Relaxed structures: InSnI3

Films of InSnI3 were cut with (0001) or (11-20) faces. Each has the bulk's composition, and bare surfaces. Indices refer to the conventional cell of the ordered crystal (R-3). The in-plane lattice was held at the bulk's, and all atoms relaxed.

The (0001) surface of InSnI3 (R-3), 7.8 Å film, relaxed in HSE06 (VASP):
10
Lattice="8.3615 0 0 -4.1808 7.2413 0 0 0 20.1926" pbc="T T F"
In 4.181 2.414 7.003
I 1.186 2.414 8.332
I -2.683 5.008 8.332
I 1.498 7.061 8.332
Sn 0 0 10.096
Sn 0 4.828 10.096
I -1.186 2.414 11.861
I 2.683 5.008 11.861
I -1.498 7.061 11.861
In 4.181 2.414 13.189

The (0001) surface of InSnI3 (R-3), 7.8 Å film, relaxed in PBEsol (Quantum ESPRESSO):
10
Lattice="7.9727 0 0 -3.9864 6.9046 0 0 0 20.1926" pbc="T T F"
In 3.986 2.302 6.81
I 1.183 2.302 8.278
I -2.585 4.729 8.278
I 1.402 6.778 8.278
Sn 0 0 10.097
Sn 0 4.603 10.096
I -1.183 2.302 11.914
I 2.585 4.729 11.914
I -1.402 6.778 11.914
In 3.986 2.302 13.382

The (0001) surface of InSnI3 (R-3), 7.8 Å film, relaxed in r2SCAN (VASP):
10
Lattice="8.1158 0 0 -4.0579 7.0285 0 0 0 20.1926" pbc="T T F"
In 4.058 2.343 6.755
I 1.228 2.343 8.285
I -2.643 4.793 8.285
I 1.415 6.921 8.285
Sn 0 0 10.096
Sn 0 4.686 10.096
I -1.228 2.343 11.908
I 2.643 4.793 11.908
I -1.415 6.921 11.908
In 4.058 2.343 13.437

The (11-20) surface of InSnI3 (R-3), 8.0 Å film, relaxed in HSE06 (VASP):
20
Lattice="12.4076 0.2615 0 -1.3346 9.0731 0 0 0 19.983" pbc="T T F"
I 6.749 7.787 6.558
I 2.073 4.322 6.665
I 11.289 1.489 6.824
In 8.006 1.706 7.733
In 2.99 7.21 7.825
Sn 1.814 1.758 8.042
Sn 9.365 7.838 7.994
I 0.086 7.663 9.431
I 4.767 1.769 9.467
I 8.53 4.851 9.702
I 8.079 9.151 10.281
I 0.77 2.898 10.516
I 4.115 6.077 10.552
Sn 3.722 2.91 11.941
Sn 7.244 6.164 11.989
In 1.212 6.53 12.158
In 9.939 3.223 12.25
I 6.655 3.44 13.159
I 3.463 0.345 13.318
I 9.86 6.215 13.425

The (11-20) surface of InSnI3 (R-3), 8.0 Å film, relaxed in PBEsol (Quantum ESPRESSO):
20
Lattice="12.0457 -0.0057 0 -1.4876 8.9062 0 0 0 19.983" pbc="T T F"
I 2.139 4.258 6.74
I 6.171 7.352 6.799
I 10.898 1.258 6.857
In 7.732 1.42 7.881
In 2.836 7.129 7.892
Sn 1.774 1.655 8.04
Sn 8.923 7.423 8.073
I -0.155 7.495 9.445
I 4.631 1.596 9.522
I 8.115 4.547 9.605
I 7.722 8.804 10.378
I 0.648 2.855 10.461
I 3.946 5.861 10.538
Sn 3.505 2.795 11.943
Sn 6.914 5.928 11.91
In 9.593 3.025 12.102
In 0.955 6.228 12.091
I 6.427 3.186 13.126
I 3.14 0.192 13.243
I 9.666 5.998 13.184

The (11-20) surface of InSnI3 (R-3), 8.0 Å film, relaxed in r2SCAN (VASP):
20
Lattice="12.2797 -0.027 0 -1.5321 9.0872 0 0 0 19.983" pbc="T T F"
I 6.396 7.477 6.639
I 11.163 1.196 6.74
I 2.115 4.295 6.7
In 7.921 1.401 7.701
In 2.755 7.25 7.86
Sn 1.829 1.706 8.01
Sn 9.067 7.578 7.997
I 4.711 1.718 9.538
I -0.124 7.565 9.496
I 8.295 4.609 9.716
I 7.827 8.981 10.267
I 0.663 2.812 10.445
I 3.966 6.053 10.487
Sn 3.545 2.824 11.973
Sn 7.054 6.012 11.986
In 1.086 6.368 12.123
In 9.732 3.102 12.282
I 6.491 3.308 13.243
I 3.259 0.235 13.283
I 9.725 6.113 13.344
